Relaxed structures from a DFT study of the Frank partial of vacancy type in BP (F-43m)

They can include metastable forms and reference structures, such as a clean host or a free molecule. Learned potentials proposed many of the starting structures, and made any amorphous part.

A clean dipole's atoms and cell (156 B and 156 P atoms), relaxed in r2SCAN:
312
Lattice="17.8401 -16.9715 -1.5288 15.8953 16.9715 1.692 0 0 6.4152" pbc="T T T"
B 7.306 -5.314 0.037
P 7.34 -3.273 0.034
B 3.56 -2.342 0.023
P 20.164 -1.614 0.013
B 16.696 -0.977 0.044
P 3.479 -0.309 0.01
P 16.629 -14.644 0.106
B 18.527 -13.964 0.099
P 18.544 -11.986 0.093
P 12.851 -11.915 0.088
B 14.754 -11.337 0.089
B 20.424 -11.272 0.094
P 14.783 -9.369 0.081
P 20.436 -9.293 0.09
B 16.663 -8.751 0.082
B 11.054 -8.452 0.067
B 22.293 -8.508 0.096
P 16.676 -6.803 0.075
P 11.076 -6.507 0.063
P 22.298 -6.534 0.088
B 12.979 -6.063 0.07
B 18.525 -6.14 0.075
B 24.143 -5.67 0.102
P 13.02 -4.152 0.069
P 18.504 -4.21 0.063
P 24.133 -3.69 0.083
B 14.868 -3.556 0.066
B 20.313 -3.513 0.057
B 9.302 -3.124 0.059
P 14.925 -1.627 0.06
P 9.701 -1.284 0.128
B 11.524 -0.97 0.081
P 27.85 -5.9 0.167
P 29.691 -3.089 0.203
B 25.971 -2.7 0.199
P 31.562 -0.353 0.228
B 29.676 0.306 0.263
P 26.09 -0.618 0.353
B 24.326 -0.096 0.64
P 22.965 -1.306 1.486
P 8.231 -6.108 1.647
P 4.528 -3.031 1.629
B 6.446 -2.424 1.628
P 17.544 -1.634 1.647
B 19.305 -0.972 1.618
P 0.664 -0.329 1.634
P 6.268 -0.207 1.584
B 4.398 0.379 1.608
P 19.268 0.952 1.638
B 21.052 1.589 1.605
P 4.481 2.433 1.624
B 6.346 3.265 1.626
P 6.345 5.283 1.632
P 19.482 -14.615 1.703
B 15.669 -13.98 1.708
P 15.698 -12.002 1.696
P 21.377 -11.893 1.7
B 17.591 -11.35 1.695
B 11.951 -11.159 1.686
B 23.232 -11.09 1.706
P 17.61 -9.384 1.688
P 11.971 -9.187 1.676
P 23.242 -9.095 1.705
B 13.864 -8.68 1.681
B 19.482 -8.687 1.691
B 25.073 -8.218 1.723
P 13.889 -6.742 1.676
P 19.484 -6.731 1.682
B 15.753 -6.151 1.677
P 25.084 -6.23 1.72
B 21.334 -5.976 1.685
B 10.159 -5.779 1.664
P 15.764 -4.217 1.67
P 21.303 -4.035 1.664
P 10.213 -3.856 1.667
B 17.589 -3.57 1.664
B 12.135 -3.484 1.673
B 23.138 -3.21 1.657
P 12.321 -1.606 1.68
B 14.087 -0.971 1.669
P 14.006 0.954 1.677
B 10.421 1.296 1.701
B 15.768 1.622 1.665
P 10.136 3.181 1.666
P 21.165 3.464 1.664
P 15.702 3.555 1.672
B 23.085 3.791 1.693
B 11.972 4.012 1.671
B 17.526 4.203 1.671
P 23.128 5.74 1.713
P 11.93 5.951 1.674
P 17.523 6.138 1.684
B 8.167 6.194 1.653
B 13.782 6.712 1.681
B 19.388 6.734 1.69
P 25.045 8.104 1.746
P 8.179 8.183 1.653
P 13.774 8.669 1.69
P 19.403 8.675 1.702
B 10.007 9.069 1.68
B 21.297 9.192 1.716
B 15.646 9.369 1.697
P 21.311 11.17 1.719
P 15.652 11.337 1.707
B 11.859 11.877 1.708
B 17.544 11.995 1.711
P 17.553 13.974 1.716
B 13.732 14.601 1.728
B 26.897 -5.309 1.778
P 26.889 -3.278 1.816
B 28.733 -2.448 1.818
P 8.898 0.026 1.774
B 32.522 0.318 1.815
P 26.768 2.442 1.806
B 28.693 3.037 1.8
B 25.037 6.118 1.751
P 28.723 -0.384 1.898
B 26.814 0.265 1.98
B 21.936 -0.917 3.119
B 7.307 -5.316 3.245
P 7.34 -3.274 3.241
B 3.559 -2.341 3.231
P 20.193 -1.61 3.196
P 3.478 -0.308 3.219
B 1.605 0.34 3.234
B 7.159 0.601 3.175
P 21.823 0.94 3.218
B 18.405 1.612 3.245
P 7.298 2.647 3.228
B 3.529 3.08 3.228
P 16.625 -14.644 3.314
B 18.526 -13.965 3.307
P 18.543 -11.986 3.301
P 12.855 -11.912 3.296
B 14.756 -11.335 3.297
B 20.424 -11.272 3.302
P 14.784 -9.368 3.288
P 20.435 -9.293 3.298
B 16.665 -8.749 3.29
B 22.292 -8.507 3.304
B 11.055 -8.45 3.274
P 16.677 -6.801 3.282
P 11.076 -6.506 3.271
P 22.296 -6.533 3.296
B 12.98 -6.063 3.278
B 18.528 -6.138 3.282
B 24.137 -5.665 3.312
P 13.02 -4.152 3.277
P 18.508 -4.207 3.269
P 24.115 -3.683 3.295
B 14.867 -3.556 3.274
B 20.321 -3.51 3.261
B 9.302 -3.124 3.267
P 14.922 -1.627 3.27
P 9.701 -1.284 3.335
B 11.525 -0.97 3.289
B 16.691 -0.976 3.254
P 11.411 0.891 3.3
P 16.632 0.964 3.259
B 13.144 1.595 3.285
P 23.984 3.086 3.337
P 12.964 3.489 3.277
P 18.429 3.541 3.27
B 9.135 3.644 3.262
B 20.273 4.137 3.27
B 14.779 4.191 3.277
P 9.115 5.628 3.261
P 14.743 6.121 3.285
P 20.302 6.05 3.291
B 10.96 6.503 3.276
B 22.203 6.495 3.309
B 16.596 6.789 3.289
P 22.218 8.448 3.318
P 10.96 8.48 3.283
P 16.596 8.737 3.3
B 24.116 8.876 3.342
B 12.815 9.272 3.294
B 18.478 9.362 3.307
P 12.818 11.254 3.307
P 18.494 11.332 3.314
B 20.398 11.919 3.321
B 14.695 11.971 3.312
P 14.696 13.952 3.325
B 16.589 14.632 3.321
P 27.856 -5.911 3.372
P 29.7 -3.093 3.407
B 25.909 -2.659 3.423
P 31.573 -0.353 3.422
P 29.658 2.343 3.41
B 25.917 3.303 3.392
P 25.958 5.332 3.369
B 29.699 0.308 3.458
P 25.907 -0.53 3.663
B 23.575 1.306 3.705
B 24.214 0.07 4.563
P 22.872 -1.327 4.734
P 4.528 -3.031 4.836
B 6.446 -2.424 4.836
P 17.554 -1.635 4.848
B 19.323 -0.972 4.819
P 0.659 -0.329 4.844
P 6.268 -0.207 4.791
B 4.399 0.379 4.815
P 19.231 0.952 4.85
B 20.985 1.591 4.837
P 4.481 2.433 4.831
B 6.347 3.265 4.833
P 6.345 5.282 4.84
P 19.482 -14.615 4.91
B 15.668 -13.982 4.918
P 15.697 -12.003 4.904
P 21.378 -11.893 4.907
B 17.591 -11.351 4.903
B 11.95 -11.159 4.892
B 23.232 -11.09 4.913
P 17.609 -9.384 4.896
P 11.971 -9.187 4.883
P 23.243 -9.095 4.912
B 13.865 -8.68 4.889
B 19.481 -8.688 4.898
B 25.074 -8.218 4.929
P 13.889 -6.742 4.883
P 19.482 -6.733 4.89
B 15.754 -6.15 4.884
P 25.086 -6.231 4.924
P 8.231 -6.108 4.855
B 21.33 -5.978 4.894
B 10.159 -5.779 4.872
P 15.765 -4.216 4.877
P 21.298 -4.039 4.877
P 10.213 -3.855 4.875
B 17.59 -3.57 4.871
B 12.135 -3.483 4.88
B 23.128 -3.215 4.879
P 12.32 -1.606 4.888
B 14.085 -0.97 4.877
P 14.01 0.954 4.884
B 10.419 1.296 4.909
B 15.776 1.622 4.872
P 10.136 3.181 4.874
P 21.158 3.469 4.872
P 15.703 3.555 4.879
B 23.068 3.865 4.925
B 11.971 4.013 4.879
B 17.528 4.202 4.878
P 23.114 5.783 4.926
P 11.93 5.952 4.882
P 17.525 6.137 4.891
B 8.168 6.193 4.86
B 13.781 6.713 4.889
B 19.389 6.732 4.898
P 8.18 8.181 4.86
P 13.773 8.67 4.898
P 19.403 8.674 4.91
B 10.009 9.064 4.886
B 21.298 9.185 4.923
B 15.645 9.37 4.904
P 21.312 11.166 4.927
P 15.651 11.337 4.915
B 11.862 11.874 4.913
B 17.543 11.995 4.919
P 17.552 13.974 4.924
B 13.737 14.6 4.932
B 26.902 -5.312 4.971
P 26.897 -3.285 4.999
B 28.745 -2.451 5.012
P 8.897 0.026 4.982
B 32.511 0.318 5.025
P 26.794 2.443 5.023
B 28.704 3.043 5.009
B 25.034 6.125 4.959
P 25.048 8.108 4.953
P 28.777 -0.388 5.073
B 26.922 0.241 5.16
B 21.884 -0.924 6.349
B 23.724 1.191 6.258
B 1.607 0.34 6.44
B 7.159 0.601 6.382
P 21.856 0.945 6.388
P 7.298 2.647 6.436
B 3.529 3.08 6.436
P 11.411 0.891 6.506
P 16.631 0.963 6.476
B 13.144 1.595 6.491
B 18.401 1.613 6.465
P 23.988 3.045 6.487
P 12.964 3.489 6.484
P 18.428 3.541 6.481
B 9.135 3.644 6.47
B 20.272 4.138 6.481
B 14.779 4.191 6.484
P 9.115 5.628 6.469
P 14.743 6.121 6.492
P 20.301 6.051 6.502
B 10.96 6.504 6.485
B 22.202 6.499 6.529
B 16.596 6.788 6.496
P 22.217 8.449 6.535
P 10.959 8.481 6.492
P 16.597 8.737 6.507
B 12.815 9.273 6.503
B 18.478 9.362 6.514
P 12.816 11.255 6.517
P 18.494 11.331 6.522
B 20.398 11.918 6.528
B 14.694 11.972 6.521
P 14.694 13.953 6.534
B 16.588 14.632 6.53
P 29.655 2.342 6.621
B 25.91 3.312 6.59
P 25.956 5.333 6.574
B 24.117 8.876 6.55
